Relaxed surfaces of SiTiP4O14 (P-3)

Miller indices refer to the conventional cell with roughly a = 4.8 Å, c = 12.2 Å. A slab's termination, or an adsorbate's site, needn't be the most stable one. Unless it was free, the lattice is the bulk crystal's, which may come from another functional.

A (10-10) slab (42 O, 12 P, 3 Si and 3 Ti atoms), relaxed in r2SCAN+rVV10 with the first 22 atoms held:
60
Lattice="4.7962 0 0 0 12.2624 0 0 0 28.5663" pbc="T T F"
O 2.979 7.282 11.57
O 4.215 4.981 12.843
O 4.361 1.026 12.909
P 2.398 7.715 12.899
O 2.398 9.277 12.899
P 2.398 10.839 12.899
O 0.957 7.282 13.06
O 0.972 11.236 13.219
O 3.389 11.236 13.973
O 3.259 7.282 14.066
Si 0 0 14.283
Ti 0 6.131 14.283
O 1.538 4.981 14.5
O 1.408 1.026 14.593
O 3.824 1.026 15.347
O 3.84 4.981 15.506
P 2.398 1.424 15.668
O 2.398 2.985 15.668
P 2.398 4.547 15.668
O 0.581 7.282 15.723
O 0.435 11.236 15.657
O 1.817 4.981 16.997
O 0.465 7.844 7.207
O 0.309 11.068 7.265
P 4.735 7.929 8.55
P 4.699 10.906 8.639
O 3.353 7.229 8.827
O 3.28 11.493 9.003
O 4.511 9.384 9.182
O 0.84 7.247 9.667
O 0.909 11.456 9.73
Ti 2.366 6.354 10.084
Si 2.361 12.155 10.22
O 3.708 4.923 10.331
O 3.655 1.093 10.48
O 1.36 1.074 11.095
O 1.283 5.042 11.119
P 4.679 4.579 11.436
P 4.726 1.459 11.489
O 4.76 3.008 11.529
O 2.836 11.189 11.5
O 0.036 9.255 17.038
O 1.96 1.074 17.066
P 0.117 7.684 17.13
P 0.07 10.803 17.077
O 3.513 7.22 17.447
O 3.436 11.188 17.471
O 1.141 11.169 18.086
O 1.088 7.34 18.235
Si 2.435 0.107 18.347
Ti 2.43 5.908 18.483
O 3.887 0.806 18.836
O 3.956 5.015 18.899
O 0.285 2.878 19.384
O 1.516 0.77 19.563
O 1.443 5.033 19.739
P 0.097 1.357 19.927
P 0.061 4.334 20.016
O 4.488 1.195 21.302
O 4.332 4.418 21.36

A (11-20) slab (70 O, 20 P, 5 Si and 5 Ti atoms), relaxed in r2SCAN+rVV10 with the first 32 atoms held:
100
Lattice="8.3072 0 0 0 12.2624 0 0 0 27.1753" pbc="T T F"
O 6.933 11.236 11.625
O 6.867 7.282 11.771
O 1.223 7.282 12.146
O 4.37 7.282 12.05
O 1.064 11.236 12.162
O 4.464 11.236 12.18
O 3.09 1.026 12.615
O 7.997 1.026 12.597
O 2.93 4.981 12.631
O 8.09 4.981 12.727
O 5.594 4.981 13.007
O 5.528 1.026 13.152
Si 4.154 0 13.588
P 6.923 1.424 13.588
O 6.923 2.985 13.588
P 6.923 4.547 13.588
Ti 4.154 6.131 13.588
P 1.385 7.715 13.588
O 1.385 9.277 13.588
P 1.385 10.839 13.588
O 2.78 11.236 14.023
O 2.714 7.282 14.169
O 0.217 7.282 14.448
O 5.377 7.282 14.544
O 0.31 11.236 14.578
O 5.218 11.236 14.56
O 3.843 1.026 14.995
O 7.243 1.026 15.013
O 7.084 4.981 15.029
O 3.937 4.981 15.125
O 1.44 4.981 15.405
O 1.374 1.026 15.551
O 0.715 7.883 7.191
O 0.818 10.857 7.283
O 7.793 1.376 7.719
O 7.961 4.441 7.793
O 5.488 5.117 8.097
O 5.37 0.764 8.319
O 2.774 7.048 8.478
P 1.373 7.85 8.478
P 1.413 10.791 8.594
O 2.887 11.518 8.61
P 6.787 1.466 8.75
P 6.821 4.42 8.687
Ti 4.3 6.202 8.936
O 6.245 2.961 9.086
O 1.847 9.288 9.076
Si 4.247 12.185 9.119
O 0.568 7.205 9.648
O 5.318 7.515 9.751
O 5.136 10.981 9.815
O 0.59 11.312 9.796
O 7.011 5.127 10.076
O 7.135 0.921 10.172
O 3.808 0.98 10.274
O 3.836 5.097 10.302
O 1.373 4.808 10.625
O 1.33 1.196 10.798
Si 0.01 0.02 11.121
Ti 8.303 6.133 11.068
P 2.731 1.48 11.238
O 2.997 3.007 11.172
P 2.718 4.542 11.208
P 5.553 7.743 11.252
P 5.565 10.779 11.276
O 5.59 9.264 11.465
O 2.717 2.998 15.71
P 2.743 1.483 15.9
P 2.754 4.52 15.924
P 5.576 10.783 15.938
P 5.589 7.721 15.967
O 5.31 9.256 16.003
Ti 0.004 6.129 16.108
Si 8.298 12.242 16.055
O 6.977 11.066 16.378
O 6.934 7.454 16.55
O 4.471 7.166 16.874
O 4.499 11.282 16.901
O 1.173 11.342 17.004
O 1.296 7.135 17.1
O 7.717 0.951 17.38
O 3.171 1.281 17.36
O 2.99 4.748 17.424
O 7.74 5.057 17.527
Si 4.06 0.077 18.056
O 6.461 2.974 18.099
O 2.062 9.301 18.09
Ti 4.008 6.06 18.239
P 1.52 10.796 18.426
P 1.486 7.842 18.488
O 5.42 0.744 18.566
P 6.894 1.471 18.582
P 6.934 4.412 18.698
O 5.533 5.214 18.697
O 2.937 11.498 18.857
O 2.819 7.146 19.078
O 0.346 7.822 19.382
O 0.514 10.886 19.457
O 7.489 1.405 19.893
O 7.592 4.38 19.985

A (01-11) slab (84 O, 24 P, 6 Si and 6 Ti atoms), relaxed in r2SCAN+rVV10 with the first 42 atoms held:
120
Lattice="9.5924 0 0 -2.3981 12.9468 0 0 0 26.5021" pbc="T T F"
Ti 2.398 7.14 11.284
Ti 7.194 7.14 11.284
O 1.963 1.864 11.62
O 6.759 1.864 11.62
O -0.86 6.12 11.858
O 3.936 6.12 11.858
O 2.979 8.691 12.279
O 7.775 8.691 12.279
P 2.398 12.487 12.396
P 7.194 12.487 12.396
O 3.37 0.019 12.573
O 8.167 0.019 12.573
O 1.441 6.443 12.812
O 6.238 6.443 12.812
O 2.398 11.008 12.898
O 7.194 11.008 12.898
P 0 6.084 13.104
P 4.796 6.084 13.104
O 3.806 2.404 13.216
O 8.602 2.404 13.216
O 0.99 0.261 13.287
O 5.787 0.261 13.287
Si 2.398 1.333 13.251
Si 7.194 1.333 13.251
P 2.398 9.528 13.399
P 7.194 9.528 13.399
O 0 4.604 13.605
O 4.796 4.604 13.605
O 0.957 9.169 13.69
O 5.753 9.169 13.69
O 1.426 2.646 13.93
O 6.222 2.646 13.93
P 0 3.125 14.106
P 4.796 3.125 14.106
O -0.581 6.921 14.223
O 4.215 6.921 14.223
O -1.538 9.492 14.644
O 3.259 9.492 14.644
O 2.833 0.801 14.882
O 7.629 0.801 14.882
Ti 0 8.472 15.218
Ti 4.796 8.472 15.218
O 1.861 4.468 7.773
O 8.207 4.974 8.03
O 5.237 7.249 8.085
O 0.469 7.19 8.26
Ti 0.448 5.362 8.527
O 0.152 9.601 8.62
O 1.479 11.697 8.639
O 4.914 9.605 8.74
O 6.266 11.722 8.709
O -0.971 11.851 8.742
O 4.292 4.745 8.76
O 3.829 11.818 8.792
P 2.886 4.535 8.998
P 4.834 8.048 9.229
O 5.835 1.225 9.318
O 1.075 1.278 9.299
P -0.004 8.206 9.342
P 0.218 11.067 9.326
O 7.175 3.127 9.448
P 5.017 11.026 9.404
Si 2.541 12.728 9.418
Si -2.261 12.78 9.418
P 7.816 4.551 9.47
O 2.637 3.133 9.699
O -1.428 7.922 9.706
O 3.503 0.83 9.84
O 8.328 0.954 9.818
O 3.402 7.85 9.806
O 2.014 5.519 9.88
O -0.324 4.432 10.024
P 2.31 1.701 10.144
P 7.058 1.707 10.123
O 6.897 5.46 10.209
O 5.733 7.943 10.512
O 0.894 8.05 10.557
O 0.317 10.9 10.775
O 5.142 10.965 10.861
O -1.931 12.411 10.972
O 2.848 12.368 10.977
O -0.467 3.201 15.53
O 4.346 3.244 15.525
O 2.052 4.647 15.641
O 6.877 4.712 15.728
O 6.3 7.562 15.945
O 1.461 7.669 15.99
O 0.298 10.152 16.293
P 2.534 0.958 16.379
P 7.282 0.964 16.358
O 7.518 11.18 16.478
O 5.18 10.093 16.622
O 1.265 1.711 16.684
O 6.089 1.835 16.662
O 3.792 7.762 16.696
O -0.97 7.69 16.796
O 4.557 12.479 16.804
P -0.621 11.061 17.032
Si -0.137 2.832 17.084
Si 4.653 2.884 17.084
P 2.177 4.586 17.098
O 0.019 12.485 17.054
O 3.757 1.44 17.184
O 8.517 1.387 17.203
P 6.977 4.545 17.176
P 7.198 7.406 17.16
P 2.36 7.564 17.273
P 4.309 11.076 17.504
O 3.365 3.794 17.71
O 2.902 10.867 17.743
O 8.165 3.761 17.76
O 0.929 3.889 17.794
O 2.28 6.007 17.762
O 5.715 3.915 17.863
O 7.042 6.011 17.882
Ti 6.747 10.25 17.975
O 6.725 8.422 18.242
O 1.957 8.363 18.417
O -1.013 10.638 18.472
O 5.333 11.144 18.729

A (12-30) slab (98 O, 28 P, 7 Si and 7 Ti atoms), relaxed in r2SCAN+rVV10 with the first 60 atoms held:
140
Lattice="12.2624 0 0 0 12.6895 0 0 0 28.0873" pbc="T T F"
P 7.715 8.158 11.95
O 9.277 8.158 11.95
P 10.839 8.158 11.95
O 11.236 0.045 12.06
O 7.282 12.575 12.074
O 1.026 1.477 12.227
O 4.981 3.914 12.175
O 1.026 4.007 12.306
O 4.981 1.41 12.373
Si 0 5.438 12.474
Ti 6.131 5.438 12.474
O 11.236 6.87 12.641
O 7.282 9.467 12.575
O 11.236 9.4 12.72
O 7.282 6.962 12.772
O 1.026 10.831 12.888
O 4.981 10.991 12.873
P 1.424 2.719 12.997
O 2.985 2.719 12.997
P 4.547 2.719 12.997
P 7.715 0 13.52
O 9.277 0 13.52
P 10.839 0 13.52
O 7.282 4.418 13.644
O 11.236 4.577 13.63
O 4.981 8.446 13.745
O 1.026 6.009 13.797
O 4.981 5.942 13.943
O 1.026 8.539 13.876
Si 0 9.97 14.044
Ti 6.131 9.97 14.044
O 7.282 1.309 14.145
O 11.236 11.402 14.211
O 11.236 1.242 14.29
O 7.282 11.494 14.342
O 4.981 2.833 14.443
O 1.026 2.674 14.458
P 1.424 7.251 14.567
O 2.985 7.251 14.567
P 4.547 7.251 14.567
P 7.715 4.532 15.09
O 9.277 4.532 15.09
P 10.839 4.532 15.09
O 7.282 8.95 15.214
O 11.236 9.109 15.2
O 4.981 0.289 15.315
O 1.026 0.381 15.446
O 1.026 10.541 15.367
O 4.981 10.474 15.513
Si 0 1.813 15.614
Ti 6.131 1.813 15.614
O 7.282 5.841 15.715
O 11.236 3.244 15.781
O 7.282 3.337 15.912
O 11.236 5.774 15.86
O 1.026 7.206 16.028
O 4.981 7.365 16.013
P 1.424 11.783 16.137
O 2.985 11.783 16.137
P 4.547 11.783 16.137
O 7.903 12.128 7.076
O 10.983 12.099 7.182
P 7.893 11.718 8.461
P 10.867 11.726 8.568
O 7.142 10.318 8.715
O 7.816 3.896 8.782
O 10.85 3.915 8.831
O 11.567 10.257 8.819
O 5.115 7.603 8.921
O 1.387 5.283 9.041
O 0.874 7.804 9.077
O 9.364 11.429 9.128
O 4.483 5.115 9.162
Ti 6.161 8.968 9.44
O 7.204 12.679 9.484
O 11.448 0.021 9.622
Si 0.02 9.056 9.597
P 4.448 6.408 9.815
P 1.506 6.475 9.847
O 2.995 7.069 10.048
P 7.877 3.729 10.218
P 10.814 3.669 10.253
O 7.391 8.09 10.462
O 11.112 8.303 10.464
O 4.783 12.236 10.616
O 11.572 2.321 10.698
O 7.046 2.442 10.738
O 1.003 9.783 10.672
O 5.097 9.761 10.694
O 9.315 3.354 10.844
O 1.23 12.307 10.807
Ti 6.278 0.861 10.86
Si 12.18 0.83 10.953
O 7.316 4.868 11.098
O 11.272 4.812 11.19
O 5.106 6.542 11.214
O 0.969 6.462 11.307
P 4.552 11.001 11.422
O 3.016 10.712 11.468
P 1.498 10.98 11.473
P 10.764 8.961 16.615
O 9.246 9.228 16.619
P 7.711 8.939 16.665
O 11.294 0.789 16.781
O 7.156 0.709 16.873
O 0.991 2.439 16.897
O 4.946 2.383 16.99
Si 0.082 6.421 17.134
O 2.947 3.897 17.243
Ti 5.984 6.39 17.228
O 5.217 4.809 17.349
O 11.033 7.634 17.28
O 0.69 4.93 17.389
O 7.165 10.18 17.393
O 11.259 10.158 17.415
O 7.48 7.705 17.472
O 1.15 11.638 17.623
O 4.871 11.85 17.626
P 1.449 3.582 17.834
P 4.385 3.522 17.869
O 9.268 0.182 18.04
P 10.756 0.776 18.241
P 7.815 0.843 18.272
O 0.814 7.23 18.465
Si 12.243 10.884 18.49
O 5.059 7.261 18.603
Ti 6.102 10.972 18.647
O 7.78 2.136 18.925
O 10.875 1.969 19.046
O 2.898 8.512 18.959
O 11.388 12.136 19.011
O 7.148 12.338 19.166
O 1.413 3.336 19.256
O 4.446 3.355 19.306
O 0.695 9.684 19.268
O 5.121 9.623 19.373
P 1.395 8.214 19.519
P 4.369 8.223 19.627
O 1.279 7.842 20.905
O 4.359 7.812 21.011

A (0001) slab (28 O, 8 P, 2 Si and 2 Ti atoms), relaxed in r2SCAN+rVV10:
40
Lattice="4.7962 0 0 0 8.3072 0 0 0 26.9624" pbc="T T F"
O 2.625 0.898 8.181
O 0.739 6.578 8.294
O 4.077 2.904 9.084
Ti 1.373 8.147 9.082
O 1.903 4.407 9.2
P 3.525 1.586 9.272
P 1.25 5.661 9.482
O 4.574 0.494 9.66
O 2.077 6.85 10.185
O 2.388 1.343 10.463
O 4.766 5.545 10.456
P 4.777 5.53 12.035
P 2.408 1.378 12.083
O 0.977 1.042 12.438
O 3.352 5.203 12.418
O 3.401 0.313 12.48
O 2.822 2.779 12.452
O 0.972 4.457 12.459
O 0.409 6.916 12.483
Si 2.386 4.179 13.46
Si 0.012 8.281 13.503
O 4.372 1.375 14.511
O 1.421 3.112 14.525
O 3.793 3.841 14.482
O 1.989 5.545 14.479
O 3.843 7.257 14.545
O 1.426 8.004 14.504
P 4.787 2.776 14.879
P 2.417 6.931 14.928
O 0.01 2.81 16.499
O 2.428 6.916 16.506
O 0.321 5.611 16.777
O 2.62 3.659 17.303
P 1.148 6.8 17.48
P 3.669 2.568 17.69
O 0.495 8.054 17.762
O 3.117 1.249 17.878
Ti 1.025 4.314 17.88
O 1.659 5.883 18.668
O 4.569 3.256 18.781

A (10-10) slab (70 O, 20 P, 5 Si and 5 Ti atoms), relaxed in r2SCAN+rVV10 with the first 38 atoms held:
100
Lattice="4.7962 0 0 0 12.2624 0 0 0 36.8735" pbc="T T F"
O 1.538 4.981 14.5
O 1.408 1.026 14.593
O 3.824 1.026 15.347
O 3.84 4.981 15.506
P 2.398 1.424 15.668
O 2.398 2.985 15.668
P 2.398 4.547 15.668
O 0.581 7.282 15.723
O 0.435 11.236 15.657
O 1.817 4.981 16.997
O 1.963 1.026 17.063
P 0 7.715 17.052
O 0 9.277 17.052
P 0 10.839 17.052
O 3.355 7.282 17.214
O 3.37 11.236 17.373
O 0.99 11.236 18.127
O 0.86 7.282 18.22
Si 2.398 0 18.437
Ti 2.398 6.131 18.437
O 3.806 1.026 18.747
O 3.936 4.981 18.654
O 1.426 1.026 19.501
O 1.441 4.981 19.66
P 0 1.424 19.821
O 0 2.985 19.821
P 0 4.547 19.821
O 2.833 11.236 19.811
O 2.979 7.282 19.877
O 4.361 1.026 21.216
O 4.215 4.981 21.15
P 2.398 7.715 21.206
O 2.398 9.277 21.206
P 2.398 10.839 21.206
O 0.957 7.282 21.367
O 0.972 11.236 21.526
O 3.389 11.236 22.28
O 3.259 7.282 22.374
O 0.489 7.797 7.163
O 0.311 11.07 7.316
P 4.785 7.876 8.516
P 4.733 10.849 8.691
O 3.37 7.247 8.804
O 3.292 11.341 9.098
O 4.644 9.312 9.196
O 0.869 7.136 9.612
O 0.922 11.412 9.787
Ti 2.442 6.403 10.114
O 3.827 5.006 10.274
Si 2.387 12.048 10.301
O 3.688 0.973 10.508
O 1.398 1.03 11.136
O 1.407 4.982 11.095
O 4.75 2.986 11.402
P 4.775 4.566 11.361
P 4.757 1.427 11.483
O 2.944 7.519 11.55
O 2.788 11.045 11.595
O 4.293 4.993 12.753
O 4.376 1.057 12.912
P 2.356 7.727 12.941
O 0.928 7.251 13.014
P 2.348 10.798 13.028
O 2.325 9.261 13.235
O 0.924 11.253 13.238
O 3.229 7.173 14.036
O 3.352 11.291 14.031
Si 4.785 0.032 14.293
Ti 4.792 6.082 14.25
Ti 0.004 6.181 22.623
Si 0.011 12.231 22.581
O 1.444 0.971 22.842
O 1.567 5.089 22.837
O 3.872 1.01 23.636
O 2.471 3.002 23.639
P 2.448 1.464 23.846
P 2.44 4.535 23.933
O 3.868 5.011 23.859
O 0.421 11.205 23.961
O 0.503 7.269 24.12
O 2.008 1.217 25.278
O 1.852 4.744 25.324
P 0.04 10.835 25.39
P 0.021 7.697 25.512
O 0.046 9.277 25.471
O 3.399 11.233 25.738
O 3.389 7.281 25.778
O 1.108 11.289 26.365
Si 2.41 0.215 26.572
O 0.97 7.256 26.599
Ti 2.355 5.86 26.76
O 3.874 0.851 27.086
O 3.927 5.126 27.261
O 0.152 2.951 27.677
O 1.505 0.922 27.776
O 1.426 5.015 28.07
P 0.063 1.413 28.182
P 0.011 4.387 28.358
O 4.485 1.192 29.558
O 4.307 4.465 29.711

A (01-11) slab (140 O, 40 P, 10 Si and 10 Ti atoms), relaxed in r2SCAN+rVV10 with the first 78 atoms held:
200
Lattice="9.5924 0 0 -2.3981 12.9468 0 0 0 34.3702" pbc="T T F"
O 0.99 0.261 13.287
O 5.787 0.261 13.287
P 2.398 9.528 13.399
P 7.194 9.528 13.399
O 0 4.604 13.605
O 4.796 4.604 13.605
O 0.957 9.169 13.69
O 5.753 9.169 13.69
O 1.426 2.646 13.93
O 6.222 2.646 13.93
P 0 3.125 14.106
P 4.796 3.125 14.106
O -0.581 6.921 14.223
O 4.215 6.921 14.223
O -1.538 9.492 14.644
O 3.259 9.492 14.644
O 2.833 0.801 14.882
O 7.629 0.801 14.882
Ti 0 8.472 15.218
Ti 4.796 8.472 15.218
O -0.435 3.196 15.554
O 4.361 3.196 15.554
O 1.538 7.452 15.793
O 6.334 7.452 15.793
O 0.581 10.024 16.213
O 5.377 10.024 16.213
P 2.398 0.872 16.331
P 7.194 0.872 16.331
O 0.972 1.352 16.507
O 5.769 1.352 16.507
O -0.957 7.775 16.746
O 3.84 7.775 16.746
O 0 12.34 16.832
O 4.796 12.34 16.832
P 2.398 7.416 17.038
P 7.194 7.416 17.038
O 1.408 3.737 17.15
O 6.204 3.737 17.15
O 3.389 1.594 17.221
O 8.185 1.594 17.221
Si 0 2.665 17.185
Si 4.796 2.665 17.185
P 0 10.861 17.333
P 4.796 10.861 17.333
O 2.398 5.937 17.539
O 7.194 5.937 17.539
O -1.441 10.502 17.625
O 3.355 10.502 17.625
O 3.824 3.978 17.864
O 8.62 3.978 17.864
P 2.398 4.458 18.04
P 7.194 4.458 18.04
O 1.817 8.253 18.157
O 6.613 8.253 18.157
O 0.86 10.825 18.578
O 5.657 10.825 18.578
O 0.435 2.134 18.816
O 5.231 2.134 18.816
Ti 2.398 9.805 19.152
Ti 7.194 9.805 19.152
O 1.963 4.529 19.489
O 6.759 4.529 19.489
O -0.86 8.785 19.727
O 3.936 8.785 19.727
O -1.817 11.356 20.147
O 2.979 11.356 20.147
P 0 2.205 20.265
P 4.796 2.205 20.265
O 3.37 2.684 20.441
O 8.167 2.684 20.441
O 1.441 9.108 20.68
O 6.238 9.108 20.68
O 0 0.726 20.766
O 4.796 0.726 20.766
P 0 8.749 20.972
P 4.796 8.749 20.972
O 3.806 5.069 21.084
O 8.602 5.069 21.084
O 1.855 4.458 7.705
O 8.227 4.967 7.94
O 5.19 7.24 7.982
O 0.443 7.224 8.186
Ti 0.457 5.392 8.442
O 0.278 9.638 8.6
O 5.053 9.643 8.633
O 4.283 4.521 8.75
O 1.257 11.96 8.692
O -1.197 11.597 8.824
O 6.044 11.941 8.754
O 3.594 11.586 8.857
P 2.853 4.49 8.957
P 4.861 8.109 9.097
O 6.084 1.043 9.245
O 1.289 1.042 9.275
P 0.027 8.243 9.286
O 7.164 3.164 9.403
P 7.82 4.589 9.39
P 4.935 11.024 9.406
P 0.152 11.076 9.358
Si -2.29 12.755 9.499
Si 2.519 12.758 9.484
O 2.355 3.196 9.747
O 2.073 5.608 9.748
O -1.412 8.028 9.657
O 3.414 7.995 9.682
O 3.756 1.145 9.875
O 8.555 1.165 9.873
O -0.322 4.52 9.966
P 2.376 1.705 10.148
P 7.165 1.732 10.087
O 6.905 5.537 10.088
O 5.713 7.972 10.403
O 0.917 8.042 10.495
O 0.313 10.895 10.801
O 5.077 10.887 10.857
O 2.758 12.359 11.045
Ti 2.512 7.242 11.134
O -2.038 12.321 11.051
Ti 7.169 7.213 11.182
O 6.777 1.879 11.545
O 1.968 1.748 11.604
O 3.875 6.095 11.837
O -0.937 6.182 11.881
O 2.959 8.719 12.241
O 7.734 8.758 12.218
P 2.354 12.465 12.496
P 7.143 12.469 12.501
O 8.144 0.067 12.602
O 1.408 6.429 12.638
O 3.351 0.017 12.652
O 6.18 6.46 12.689
O 2.394 11.024 13.01
P -0.006 6.101 13.066
P 4.765 6.087 13.074
O 7.139 11.05 13.07
O 3.802 2.405 13.212
O 8.592 2.413 13.213
Si 2.389 1.33 13.267
Si 7.189 1.348 13.257
Si 2.407 4.001 21.104
Si 7.2 3.983 21.113
O 0.994 2.925 21.158
O 5.796 2.917 21.158
O 4.852 7.227 21.3
P 2.404 12.176 21.304
P 7.225 12.19 21.296
O 0.004 7.253 21.36
O 1.445 5.314 21.718
O 0.99 11.848 21.733
O 5.811 11.817 21.681
O 6.244 5.264 21.768
P 0.044 5.812 21.874
P 4.848 5.808 21.869
O -0.561 9.558 22.129
O 4.256 9.519 22.153
O 3.336 12.095 22.489
O -1.477 12.182 22.533
O 7.612 3.451 22.825
O 2.828 3.582 22.766
Ti -0.114 11.035 23.236
Ti 4.822 11.064 23.188
O -0.36 5.918 23.325
O 4.436 5.956 23.319
O 6.914 7.39 23.513
O 2.085 7.383 23.569
O 1.481 10.235 23.875
O 6.277 10.305 23.968
P 2.421 3.626 24.222
P 7.223 3.599 24.284
O 5.085 12.74 24.282
O 5.118 0.81 24.404
O 1.04 4.186 24.495
O 5.834 4.165 24.497
O 2.441 2.134 24.624
O 0.325 12.669 24.623
O 3.81 10.249 24.713
O -1.016 10.282 24.688
Si -0.121 5.519 24.887
Si 4.689 5.522 24.871
P 6.569 0.742 24.98
O 7.224 2.166 24.967
P 2.246 7.201 25.012
P 7.056 7.253 24.965
O 3.507 4.288 25.095
O 8.305 4.288 25.125
P 2.371 10.035 25.085
P 7.13 10.168 25.273
P 1.943 0.841 25.414
O -1.196 6.691 25.514
O 3.595 6.68 25.547
O 0.514 0.81 25.621
O 5.946 6.336 25.617
O 1.141 6.317 25.678
O 6.937 8.634 25.737
O 2.12 8.639 25.77
Ti 1.941 12.885 25.929
O 1.955 11.053 26.184
O 6.162 0.364 26.43
O 6.801 11.037 26.388
O 2.941 0.872 26.666
